Relaxed structures: amorphous SiO2/HfO2 with an oxide layer of 50% Ba and 50% U

Each slab has the added oxide between SiO2 below and HfO2 above. Learned potentials melted, quenched and relaxed it. DFT then relaxed only its middle, for up to 12 steps.

A slab (Ba4Hf24O112Si24U4), relaxed in r2SCAN:
168
Lattice="10.5 0 0 0 10.5 0 0 0 30" pbc="T T F"
O 3.967 4.629 5.047
O 3.258 1.998 5.282
O 1.226 3.705 5.338
O 4.621 7.228 5.38
Si 2.859 3.557 5.642
O 6.643 5.344 5.71
Si 5.016 5.669 5.794
O 6.356 9.007 6.044
O 9.648 1.973 6.111
O 9.304 4.615 6.09
O 8.404 7.239 6.148
O 3.869 9.921 6.099
Si 10.417 3.417 6.321
Si 4.815 8.59 6.314
O 8.76 9.915 6.271
Si 3.644 0.997 6.529
Si 8.084 5.656 6.475
Si 7.81 8.662 6.676
Si 8.967 0.831 7.059
O 5.014 1.647 7.118
O 2.965 3.715 7.253
O 4.716 5.544 7.372
O 7.546 1.38 7.617
O 2.458 1.23 7.671
O 0.539 3.223 7.839
O 4.599 8.04 7.843
O 2.336 6.853 8.027
O 8.011 5.58 8.103
Si 2.073 2.758 8.206
Si 6.07 1.26 8.265
Si 3.93 6.607 8.27
O 7.625 8.585 8.31
O 9.85 0.458 8.354
O 5.637 10.237 8.633
O 10.43 6.488 8.827
O 0.984 8.976 8.919
Si 1.217 7.417 9.065
Si 9.046 5.787 9.343
Si 6.605 9.174 9.425
O 5.883 2.247 9.512
Si 0.046 10.167 9.619
O 2.522 3.115 9.693
O 4.044 6.035 9.776
O 9.238 4.285 9.968
O 5.807 7.992 10.21
O 0.919 0.862 10.418
O 8.476 6.648 10.595
O 1.796 7.171 10.61
O 7.272 10.032 10.63
O 9.766 9.386 10.729
Si 5.887 2.396 11.107
Si 3.105 6.325 11.06
Si 2.975 3.415 11.185
Si 8.838 3.654 11.402
O 7.343 2.989 11.501
O 4.568 3.283 11.492
O 2.613 4.919 11.674
Si 5.566 7.635 11.77
O 5.675 1.029 11.932
Si 0.713 1.529 11.915
O 9.964 2.615 11.857
O 4.029 7.197 12.063
Si 6.745 10.309 12.145
O 2.154 2.419 12.166
Si 8.191 6.378 12.185
O 6.54 6.462 12.313
O 8.702 4.851 12.504
O 5.859 8.984 12.632
Ba 0.493 8.68 12.736
O 0.549 0.595 13.153
O 8.827 7.382 13.225
O 7.755 0.069 13.331
O 2.071 6.842 14.18
O 5.325 2.562 14.364
U 3.489 2.774 14.471
O 4.028 4.957 14.667
O 3.269 0.928 14.794
Ba 7.926 2.126 14.774
O 1.676 3.297 15.025
Ba 7.364 8.52 14.955
U 3.104 6.356 15.648
O 4.836 7.952 16.049
O 9.935 2.71 16.407
O 7.016 0.272 16.488
O 2.057 7.564 16.736
O 3.347 2.921 16.889
Ba 4.067 0.057 17.068
O 6.057 3.526 17.123
O 7.301 6.536 17.145
U 1.095 2.958 17.182
O 1.481 5.089 17.284
O 1.478 1.028 17.355
O 4.349 5.796 17.512
Hf 5.591 7.392 17.778
O 9.355 10.358 17.755
Si 7.743 0.06 17.916
U 4.717 3.771 18.34
Hf 1.272 6.737 18.498
O 7.067 9.147 18.532
O 9.49 4.209 18.632
Hf 8.244 5.727 18.708
O 9.751 7.08 18.837
O 1.545 8.784 18.837
Hf 0.363 0.03 19.034
O 7.507 1.279 18.981
O 4.569 8.736 18.999
O 4.606 1.876 19.162
O 0.397 2.122 19.445
O 3.058 3.884 19.62
O 2.864 6.7 19.744
O 6.457 6.719 19.671
O 6.463 4.053 19.774
O 2.471 0.221 20.294
O 0.701 5.565 20.385
Hf 2.992 8.737 20.377
O 9.928 9.489 20.362
Hf 10.035 3.726 20.494
Hf 6.345 8.886 20.469
Hf 6.62 1.993 20.61
Hf 3.059 2.048 20.775
O 8.593 5.55 20.78
O 5.949 0.18 20.872
Hf 9.893 7.572 20.899
Hf 2.629 5.356 21.255
Hf 6.494 5.533 21.3
O 8.334 2.887 21.386
O 4.589 5.338 21.37
O 4.778 2.669 21.523
O 1.492 3.335 21.483
O 1.342 8.007 21.488
O 8.01 8.123 21.462
O 4.688 8.25 21.483
O 2.999 1.555 23.083
O 6.496 1.557 23.082
O 9.994 1.555 23.079
O 2.998 6.805 23.082
O 6.492 6.806 23.084
O 9.997 6.804 23.079
O 3 4.082 23.274
O 6.493 4.083 23.276
O 9.998 4.08 23.274
O 2.999 9.332 23.275
O 6.495 9.334 23.273
O 9.997 9.332 23.274
Hf 1.249 2.966 23.562
Hf 4.746 2.965 23.566
Hf 8.246 2.966 23.563
Hf 1.247 8.217 23.561
Hf 4.747 8.215 23.564
Hf 8.246 8.217 23.563
Hf 2.999 0.301 24.666
Hf 6.497 0.302 24.666
Hf 9.998 0.304 24.663
Hf 2.999 5.552 24.665
Hf 6.496 5.551 24.667
Hf 9.998 5.552 24.662
O 1.243 1.597 25.036
O 4.751 1.596 25.042
O 8.249 1.596 25.038
O 1.244 6.846 25.032
O 4.747 6.845 25.04
O 8.249 6.843 25.033
O 1.25 4.404 25.089
O 4.745 4.402 25.097
O 8.246 4.402 25.089
O 1.249 9.656 25.087
O 4.748 9.653 25.093
O 8.246 9.654 25.089

A slab (Ba4Hf24O112Si24U4), relaxed in r2SCAN:
168
Lattice="10.5 0 0 0 10.5 0 0 0 31" pbc="T T F"
O 2.502 4.258 5.484
O 5.231 5.897 5.707
O 10.445 3.09 5.903
Si 3.899 4.96 6.134
O 7.493 2.953 6.328
O 7.966 6.501 6.363
Si 1.437 3.488 6.497
O 4.702 3.563 6.462
Si 9.06 3.06 6.843
Si 6.396 6.218 6.851
O 0.376 6.528 6.876
O 3.147 6.063 7.107
O 2.119 2.193 7.162
Si 6.14 3.351 7.211
Si 9.309 6.097 7.246
O 9.16 4.525 7.488
O 5.918 7.503 7.706
O 6.425 4.864 7.788
Si 1.668 5.991 7.797
O 9.197 1.808 7.877
O 1.319 4.409 7.857
O 5.834 2.175 8.28
O 5.696 10.062 8.445
O 3.481 0.656 8.526
Si 2.323 1.757 8.714
O 9.209 6.753 8.694
Si 5.029 0.92 8.945
Si 6.169 8.598 8.866
O 7.749 8.847 9.057
O 0.892 1.212 9.236
O 1.892 6.64 9.277
Si 9.854 1.72 9.359
O 2.981 2.817 9.739
Si 8.848 7.883 9.78
O 9.986 3.306 9.976
O 10.367 8.294 10.247
O 5.545 8.049 10.251
O 8.897 0.996 10.391
O 5.217 1.091 10.527
Si 0.915 7.048 10.537
O 10.435 5.803 10.921
Ba 7.103 2.781 10.968
O 8.032 7.415 11.109
Si 0.033 4.207 11.226
Si 2.986 3.28 11.277
O 1.623 4.069 11.484
O 4.284 4.225 11.471
Si 6.464 7.593 11.546
O 1.996 7.428 11.671
O 5.991 6.09 11.902
O 3.039 2.119 12.429
O 9.7 3.799 12.555
Si 4.836 5.239 12.617
Ba 4.228 10.152 12.573
O 6.261 8.676 12.662
Si 2.338 7.088 13.238
O 3.677 6.139 13.261
Ba 8.315 10.116 13.28
O 6.537 1.845 13.364
O 10.248 8.491 13.534
O 5.623 4.368 13.725
O 1.073 6.204 13.825
Si 2.347 2.038 13.942
O 1.646 0.613 13.979
O 2.534 8.447 14.047
O 1.457 3.343 14.143
Si 6.487 3.087 14.348
Si 10.318 7.144 14.368
O 9.156 6.041 14.527
O 7.94 3.698 14.746
U 10.062 3.994 14.752
O 3.545 2.006 15.02
Hf 1.029 9.622 15.223
O 9.672 10.34 15.43
O 7.35 8.461 15.516
O 5.789 2.981 15.788
O 0.27 7.702 15.842
O 10.096 2.411 15.871
Ba 6.882 5.995 16.067
Si 4.309 2.591 16.322
O 0.321 4.966 16.353
O 3.481 9.215 16.421
O 3.504 3.918 16.852
Si 7.478 9.179 16.901
O 7.601 0.34 17.1
O 1.062 10.445 17.05
O 4.354 6.488 17.185
Hf 9.79 0.705 17.26
O 4.597 1.502 17.44
O 5.966 9.089 17.679
U 0.06 6.628 17.802
O 8.763 8.692 17.795
Si 4.157 5.038 17.865
O 1.797 7.343 17.887
O 8.925 5.659 17.967
U 3.792 8.502 18.039
O 8.963 2.701 18.117
O 5.59 4.411 18.263
Hf 5.994 0.544 18.476
O 9.793 0.152 19.291
O 3.364 5.095 19.316
O 0.593 5.111 19.399
O 6.869 2.061 19.568
O 3.918 7.653 19.649
O 4.357 10.405 19.566
U 9.16 3.706 19.676
O 7.313 7.392 19.727
O 10.404 7.643 19.683
O 0.469 2.483 19.758
O 3.696 2.542 19.898
Hf 8.703 8.816 19.988
O 7.002 10.038 20.006
Hf 5.515 3.527 20.079
Hf 2.024 3.686 20.191
O 7.328 4.584 20.197
O 1.89 10.34 20.934
Hf 0.179 0.799 21.087
Hf 3.517 0.912 21.162
Hf 7.397 0.951 21.339
O 9.519 4.747 21.278
Hf 7.032 6.32 21.274
Hf 0.351 6.386 21.256
Hf 3.683 6.389 21.288
O 5.205 4.991 21.359
O 8.96 2.225 21.549
O 2.041 5.037 21.549
O 9.029 10.12 21.619
O 5.506 1.968 21.713
O 1.991 2.277 21.747
O 8.938 7.366 21.736
O 1.987 7.504 21.744
O 5.413 7.464 21.803
O 0.212 1.032 23.39
O 3.71 1.032 23.39
O 7.212 1.035 23.389
O 0.213 6.283 23.392
O 3.711 6.283 23.393
O 7.215 6.284 23.392
O 0.218 3.56 23.587
O 3.716 3.559 23.586
O 7.217 3.561 23.584
O 0.216 8.809 23.586
O 3.715 8.808 23.586
O 7.216 8.81 23.584
Hf 1.966 2.444 23.876
Hf 5.467 2.446 23.874
Hf 8.966 2.446 23.874
Hf 1.965 7.695 23.878
Hf 5.466 7.696 23.875
Hf 8.966 7.696 23.876
Hf 0.218 5.031 24.977
Hf 3.718 5.029 24.977
Hf 7.218 5.031 24.976
Hf 0.216 10.281 24.974
Hf 3.717 10.282 24.975
Hf 7.217 10.282 24.973
O 1.962 1.074 25.349
O 5.463 1.076 25.345
O 8.963 1.076 25.346
O 5.464 6.325 25.348
O 8.966 6.325 25.35
O 1.969 3.883 25.401
O 5.469 3.884 25.4
O 8.967 3.884 25.4
O 1.963 6.324 25.352
O 1.967 9.133 25.4
O 5.468 9.134 25.399
O 8.966 9.134 25.4

A slab (Ba4Hf24O112Si24U4), relaxed in r2SCAN:
168
Lattice="10.5 0 0 0 10.5 0 0 0 30" pbc="T T F"
O 4.016 4.548 5.269
O 9.2 5.596 5.34
O 5.059 8.904 5.349
O 1.372 5.433 5.388
O 3.246 7.139 5.448
O 6.581 5.103 5.475
O 7.426 7.683 5.514
O 5.934 2.507 5.632
O 7.062 10.428 5.587
O 8.515 2.015 5.736
O 2.529 9.743 5.727
O 0.161 3.307 5.908
Si 5.436 4.038 5.94
Si 2.9 5.617 5.856
Si 7.759 6.128 5.923
O 0.315 0.647 6.038
Si 3.629 8.592 6.02
Si 6.535 8.962 6.015
Si 0.003 4.905 6.062
Si 7.073 1.446 6.166
Si 9.963 1.967 6.438
Si 1.467 10.311 6.811
O 2.956 5.472 7.481
O 7.894 6.068 7.534
O 0.84 8.974 7.53
O 5.168 4.098 7.555
O 10.377 5.223 7.66
O 3.792 8.636 7.656
O 6.391 8.9 7.654
O 7.075 1.338 7.785
O 2.117 0.875 7.885
O 5.305 6.587 8.015
O 9.82 1.981 8.058
Si 4.356 5.309 8.279
O 4.625 1.343 8.364
Si 5.158 8.145 8.397
Si 9.157 5.873 8.513
Si 10.443 8.726 8.846
O 9.417 9.975 8.774
Si 3.147 1.336 9.035
Si 6.065 1.758 9.011
O 9.681 7.335 8.985
Si 9.648 0.976 9.325
O 2.806 2.773 9.63
O 6.408 3.248 9.618
O 8.767 4.893 9.719
O 4.613 4.992 9.906
O 1.047 4.839 9.972
O 5.085 8.362 9.979
O 0.909 8.945 10.138
O 2.961 0.237 10.292
O 6.052 0.737 10.304
O 0.514 1.074 10.25
Si 6.24 4.745 10.339
O 6.711 6.351 10.304
O 8.494 1.104 10.449
O 7.488 8.969 10.733
Si 1.452 10.326 10.771
Si 6.288 7.811 10.965
Si 7.351 0.08 11.066
U 1.584 3.695 11.204
Si 8.828 4.764 11.34
O 7.216 4.4 11.691
O 9.795 3.577 11.82
O 9.368 6.16 12.021
O 2.309 2.548 12.419
O 1.401 10.168 12.364
O 1.493 5.433 12.541
O 5.924 7.761 12.495
O 7.217 0.243 12.644
Ba 4.374 0.523 12.962
Si 0.199 6.213 13.054
O 0.436 7.824 13.259
Si 0.942 9.319 13.703
Ba 8.191 2.415 13.775
Ba 8.015 8.261 13.83
O 5.69 2.272 14.319
O 10.1 5.544 14.389
O 10.128 9.99 14.393
O 2.309 9.359 14.55
O 4.605 0.342 15.758
Si 5.671 1.647 15.826
O 7.979 6.581 15.934
O 7.274 1.268 16.143
O 8.328 4.027 16.175
Ba 5.682 5.367 16.246
O 0.169 1.454 16.255
O 8.332 9.196 16.404
Hf 3.143 9.581 16.392
U 9.526 0.069 16.528
U 9.557 5.461 16.466
O 4.187 8.004 16.735
O 4.913 2.761 16.785
O 0.507 6.737 16.752
O 0.793 3.916 16.939
O 1.009 9.437 17.071
O 2.587 1.752 18.396
O 3.251 9.802 18.413
O 9.409 1.535 18.463
O 6.122 6.838 18.506
O 9.3 6.816 18.5
Hf 0.628 7.959 18.502
U 0.896 2.929 18.558
O 6.185 4.177 18.595
O 9.469 4.158 18.639
O 9.432 9.385 18.648
O 6.144 1.647 18.746
O 2.742 4.261 18.669
O 2.517 7.211 18.742
O 6.14 9.373 18.715
Hf 4.415 2.836 18.818
Hf 4.418 8.086 18.833
Hf 7.78 2.776 19.005
Hf 7.726 8.086 19.009
Hf 2.625 0.232 20.08
O 0.834 1.469 20.142
Hf 2.534 5.64 20.133
Hf 6.053 0.237 20.186
Hf 9.603 0.224 20.168
Hf 6.048 5.471 20.155
Hf 9.504 5.512 20.188
O 0.679 6.623 20.229
O 4.275 1.394 20.323
O 4.35 6.61 20.325
O 0.904 9.405 20.403
O 7.893 1.374 20.48
O 0.826 4.111 20.494
O 7.775 6.654 20.477
O 4.457 4.066 20.576
O 7.825 4.066 20.607
O 4.317 9.34 20.621
O 7.865 9.341 20.632
O 9.599 5.229 22.249
O 2.598 5.229 22.251
O 6.1 5.23 22.25
O 2.597 10.482 22.262
O 6.1 10.48 22.26
O 9.597 10.481 22.265
O 2.599 2.701 22.45
O 6.096 2.702 22.451
O 9.597 2.702 22.451
O 2.598 7.955 22.455
O 6.097 7.954 22.454
O 9.598 7.954 22.455
Hf 0.848 3.816 22.732
Hf 4.348 3.815 22.734
Hf 7.846 3.816 22.732
Hf 0.848 9.069 22.747
Hf 4.349 9.067 22.745
Hf 7.848 9.068 22.746
Hf 2.598 1.232 23.845
Hf 6.097 1.23 23.844
Hf 9.596 1.234 23.846
Hf 2.597 6.477 23.837
Hf 6.097 6.477 23.837
Hf 9.597 6.476 23.837
O 0.847 5.181 24.207
O 4.349 5.181 24.207
O 7.85 5.182 24.207
O 0.849 10.435 24.222
O 4.352 10.433 24.219
O 7.846 10.435 24.221
O 0.848 2.377 24.262
O 4.346 2.375 24.265
O 7.845 2.377 24.263
O 0.848 7.621 24.266
O 4.346 7.621 24.267
O 7.845 7.622 24.265

A slab (Ba4Hf24O112Si24U4), relaxed in r2SCAN:
168
Lattice="10.5 0 0 0 10.5 0 0 0 30" pbc="T T F"
O 6.726 3.791 5.092
O 4.233 2.712 5.162
O 1.91 1.123 5.551
O 9.252 4.657 5.588
Si 5.255 3.833 5.777
O 4.84 5.424 5.755
O 0.233 6.815 5.905
O 0.331 9.541 5.927
Si 3.357 1.663 6.078
Si 7.985 3.82 6.12
O 4.16 0.255 6.306
O 8.288 2.269 6.438
O 8.543 8.26 6.38
Si 10.364 5.351 6.543
Si 10.164 8.204 6.54
Si 1.011 0.326 6.653
O 1.026 4.237 6.686
O 6.202 9.382 6.779
O 4.175 7.852 6.912
Si 4.406 6.244 7.121
Si 4.647 9.438 7.159
O 10.489 1.35 7.358
O 2.946 2.609 7.359
O 5.408 3.419 7.373
Si 7.622 9.087 7.433
O 7.623 4.59 7.51
O 3.037 5.492 7.512
Si 8.918 1.454 7.676
Si 2.288 4.052 7.687
O 8.337 10.475 7.77
O 1.908 10.267 7.877
O 9.9 5.67 8.075
O 10.433 8.205 8.154
O 5.475 5.844 8.33
Si 6.268 4.406 8.363
O 4.267 9.809 8.7
O 7.386 8.302 8.818
O 8.599 2.178 9.074
Si 10.288 6.881 9.081
Si 2.742 9.798 9.139
O 1.58 3.895 9.204
O 2.655 8.246 9.613
O 6.831 3.924 9.873
O 0.998 6.487 10.048
Si 8.309 3.15 10.275
O 9.252 7.381 10.258
Si 8.028 8.452 10.294
O 2.383 0.269 10.356
O 9.55 4.169 10.469
O 4.155 4.511 10.489
Si 0.695 3.613 10.58
O 8.425 9.997 10.611
Si 1.953 7.506 10.849
O 0.506 2.137 11.102
O 7.991 2.134 11.521
O 7.196 7.946 11.575
O 1.327 8.808 11.711
Si 7.937 0.489 11.848
Si 2.399 10.056 11.79
O 1.208 4.459 11.921
O 6.334 0.173 11.986
U 5.054 4.111 11.983
O 2.635 6.677 12.01
O 3.914 9.463 11.963
O 4.043 2.161 12.091
O 5.563 6.176 12.528
Si 5.198 9.929 12.832
Si 2.076 5.419 12.929
O 2.159 0.546 13.036
Si 6.557 7.335 12.952
O 8.806 0.174 13.14
Si 3.496 1.486 13.416
O 6.063 3.642 13.445
O 3.451 4.707 13.364
Ba 9.816 7.927 13.383
Ba 10.494 2.119 13.506
O 5.764 8.641 13.632
O 4.63 0.432 14.002
O 1.066 5.943 14.109
O 7.599 6.907 14.072
O 2.943 2.463 14.537
O 0.832 9.114 15.074
Ba 5.517 5.404 15.509
O 3.002 5.77 15.861
O 1.237 1.085 16.138
Ba 6.037 9.643 16.364
O 1.026 3.996 16.502
U 2.596 2.351 16.609
U 1.345 6 16.597
O 10.152 7.39 16.941
O 5.024 7.497 16.917
U 0.721 9.456 16.915
O 9.488 0.025 17.032
O 3.919 0.814 17.013
O 3.995 3.629 17.038
O 2.209 7.816 17.2
O 2.092 10.018 18.506
O 2.683 5.609 18.593
Hf 4.078 7.31 18.591
O 7.789 9.085 18.649
O 7.935 2.26 18.739
O 8.02 5.648 18.738
O 2.605 2.304 18.807
O 0.059 5.597 18.771
O 5.235 5.572 18.795
O 10.414 2.237 18.871
O 4.915 9.3 18.868
Hf 9.103 0.531 19.042
O 5.138 2.22 19.009
O 10.345 9.158 18.956
Hf 9.118 7.401 19.066
Hf 3.88 0.553 19.16
Hf 9.149 3.929 19.226
Hf 3.964 3.977 19.196
O 2.435 7.635 20.134
Hf 6.581 5.717 20.336
Hf 1.388 5.81 20.301
Hf 6.477 9.151 20.287
Hf 1.265 2.247 20.388
Hf 6.588 2.181 20.369
Hf 1.333 9.312 20.363
O 7.671 0.401 20.476
O 2.452 4.03 20.596
O 7.728 3.95 20.635
O 5.195 7.407 20.641
O 7.724 7.441 20.561
O 2.497 0.53 20.711
O 10.416 7.383 20.747
O 5.203 0.441 20.817
O 10.402 0.498 20.753
O 5.21 4.003 20.833
O 10.417 3.971 20.811
O 1.079 2.222 22.459
O 6.329 2.225 22.458
O 1.077 5.712 22.46
O 6.328 5.715 22.46
O 1.075 9.213 22.456
O 6.325 9.218 22.455
O 9.048 9.216 22.647
O 3.802 2.215 22.659
O 9.05 2.216 22.653
O 3.799 5.713 22.659
O 9.049 5.715 22.656
O 3.797 9.211 22.653
Hf 4.911 0.463 22.94
Hf 10.163 0.466 22.939
Hf 4.916 3.965 22.946
Hf 10.166 3.966 22.943
Hf 4.911 7.463 22.942
Hf 10.162 7.465 22.939
Hf 2.327 2.212 24.046
Hf 7.577 2.214 24.043
Hf 2.326 5.71 24.048
Hf 7.577 5.715 24.045
Hf 2.324 9.209 24.043
Hf 7.576 9.215 24.038
O 1.029 0.467 24.412
O 6.28 0.469 24.412
O 1.032 3.965 24.421
O 6.283 3.968 24.422
O 1.029 7.462 24.415
O 6.281 7.469 24.413
O 3.469 0.457 24.466
O 8.721 0.463 24.463
O 3.475 3.961 24.472
O 8.725 3.963 24.466
O 3.47 7.462 24.47
O 8.722 7.468 24.464

A slab (Ba4Hf24O112Si24U4), relaxed in r2SCAN:
168
Lattice="10.5 0 0 0 10.5 0 0 0 31" pbc="T T F"
O 2.177 1.953 5.369
O 4.917 3.121 5.631
O 10.025 1.533 5.787
O 7.594 2.522 5.884
O 1.139 9.95 5.889
O 7.888 10.375 6.016
Si 1.027 1.058 6.148
Si 3.613 2.255 6.142
O 4.228 0.771 6.316
Si 8.544 1.323 6.432
O 7.317 7.693 6.413
Si 6.32 3.353 6.468
O 6.665 4.953 6.476
O 0.892 7.412 6.628
O 9.104 5.886 6.749
O 3.289 8.769 6.767
Si 1.653 8.799 6.936
O 0.946 4.78 6.97
Si 7.343 9.203 7.016
Si 7.544 6.204 7.056
Si 0.102 6.146 7.278
Si 4.272 9.977 7.286
O 3.107 3.1 7.442
O 5.803 9.532 7.408
O 1.308 1.248 7.753
O 6.145 2.661 7.947
Si 2.081 4.221 7.978
O 8.712 1.345 8.077
O 3.034 5.487 8.333
O 8.376 9.32 8.296
O 1.35 9.315 8.478
O 7.179 6.339 8.635
O 3.615 0.023 8.671
Si 2.012 0.276 8.864
O 10.498 6.438 8.857
Si 8.544 0.18 9.2
O 1.167 3.602 9.185
Si 7.296 2.799 9.266
O 8.833 3.523 9.32
O 7.389 1.257 9.93
O 4.96 6.307 9.948
O 6.435 4.037 9.972
Si 6.493 5.688 9.963
Si 3.397 5.815 9.969
Si 10.288 3.633 10.083
O 9.789 0.002 10.154
O 1.707 0.68 10.4
Si 0.45 6.429 10.392
O 2.071 6.72 10.45
O 10.477 4.978 10.962
O 7.57 8.667 11.003
O 10.403 2.418 11.149
O 3.427 4.65 11.123
Si 0.247 0.842 11.162
O 7.502 6.113 11.162
O 9.993 7.456 11.206
O 5.369 10.235 11.27
Ba 4.354 1.942 11.354
Si 8.375 7.403 11.661
Si 6.569 9.561 11.975
O 6.763 2.751 12.478
O 10.378 0.319 12.639
Si 3.568 5.02 12.814
O 4.375 6.459 12.801
O 7.703 10.421 12.789
O 2.516 1.12 13.036
O 5.98 8.525 13.154
O 8.482 7.496 13.253
O 2.121 5.211 13.435
O 4.466 3.854 13.455
Si 9.024 0.358 13.621
Si 4.668 7.721 13.743
O 3.386 8.698 13.89
O 5.087 1.199 14.05
Ba 0.701 7.466 14.082
O 8.782 1.767 14.329
U 6.419 2.8 14.281
Ba 1.022 2.923 14.346
Hf 3.424 0.199 14.394
O 7.487 4.443 14.749
O 9.38 9.717 14.747
O 10.248 5.146 14.77
U 7.554 8.455 15.129
O 5.286 7.303 15.205
O 6.831 10.13 15.326
O 2.174 0.797 15.814
O 8.912 7.173 15.795
U 9.027 5.058 16.213
O 6.053 2.633 16.274
O 9.686 3.286 16.586
O 3.981 9.4 16.842
O 1.414 8.413 16.905
Ba 8.885 0.898 17.007
O 6.88 8.286 17.059
Hf 4.947 7.818 17.183
O 3.237 6.446 17.43
O 7.463 5.218 17.468
O 0.528 5.861 17.489
Si 1.684 7.02 17.645
Hf 2.215 10.318 17.59
O 3.881 3.676 17.886
O 0.521 0.66 18.326
U 5.284 2.505 18.341
O 3.708 1.041 18.454
O 6.881 1.374 18.584
O 5.173 7.128 19.127
Hf 3.78 5.388 19.296
O 1.69 7.09 19.281
O 8.974 6.816 19.367
O 5.632 4.432 19.476
Hf 7.543 5.323 19.499
O 9.12 4.207 19.564
Hf 0.274 5.318 19.569
O 2.258 9.628 19.602
O 2.053 4.508 19.703
O 8.88 9.781 19.723
O 5.472 9.845 19.978
Hf 0.159 0.489 20.318
Hf 7.271 0.315 20.437
Hf 3.697 0.374 20.477
O 5.233 1.961 20.457
O 8.973 1.653 20.612
O 1.933 1.569 20.697
Hf 5.446 8.011 21.01
Hf 8.996 8.022 20.959
O 3.693 6.366 21.132
Hf 1.985 8.034 21.057
O 7.093 6.39 21.181
O 0.23 6.432 21.251
O 0.266 9.097 21.275
O 7.247 8.953 21.447
O 3.697 8.998 21.551
O 7.214 3.726 22.012
O 0.2 3.751 21.997
O 3.697 3.726 22.09
O 7.094 1.166 22.313
O 0.158 1.221 22.392
O 3.787 1.2 22.374
Hf 1.939 2.684 22.476
Hf 5.437 2.745 22.535
Hf 8.978 2.687 22.477
O 1.93 7.157 22.948
O 5.432 7.157 22.942
O 8.945 7.153 22.947
Hf 0.202 5.62 23.146
Hf 3.702 5.623 23.145
Hf 7.207 5.621 23.144
O 1.951 4.634 23.643
O 5.452 4.637 23.642
O 1.935 9.728 23.624
O 5.441 9.729 23.613
O 8.935 9.724 23.627
O 8.951 4.63 23.652
Hf 0.181 0.326 24.172
Hf 3.682 0.329 24.162
Hf 7.184 0.328 24.173
O 1.941 1.664 24.327
O 5.439 1.664 24.329
O 8.942 1.66 24.345
Hf 5.439 8.065 24.748
Hf 1.938 8.06 24.753
Hf 8.941 8.056 24.755
O 0.192 6.805 24.891
O 3.691 6.809 24.885
O 7.192 6.811 24.882
O 0.187 9.246 25.473
O 7.181 9.249 25.473
O 3.694 9.251 25.465
